Relaxed crystal structures

Ca2CrReO6 (P21/c), relaxed in r2SCAN+U:
{"group": "P2_1/n", "cell": {"a": 5.361, "b": 5.508, "c": 7.6, "beta": 90.06}, "sites": [["Ca", "4e", 0.9884, 0.0478, 0.2502], ["Cr", "2c", 0.5, 0, 0.5], ["Re", "2b", 0.5, 0, 0], ["O", "4e", 0.0803, 0.4781, 0.2527], ["O", "4e", 0.7064, 0.2944, 0.045], ["O", "4e", 0.2077, 0.2042, 0.9592]]}

CrTcO4 (P21/c), relaxed in r2SCAN+U:
{"group": "P2_1/c", "cell": {"a": 5.982, "b": 4.531, "c": 5.525, "beta": 123.77}, "sites": [["Tc", "2a", 0, 0, 0], ["Cr", "2b", 0.5, 0, 0], ["O", "4e", 0.1544, 0.2933, 0.3088], ["O", "4e", 0.6593, 0.302, 0.3092]]}
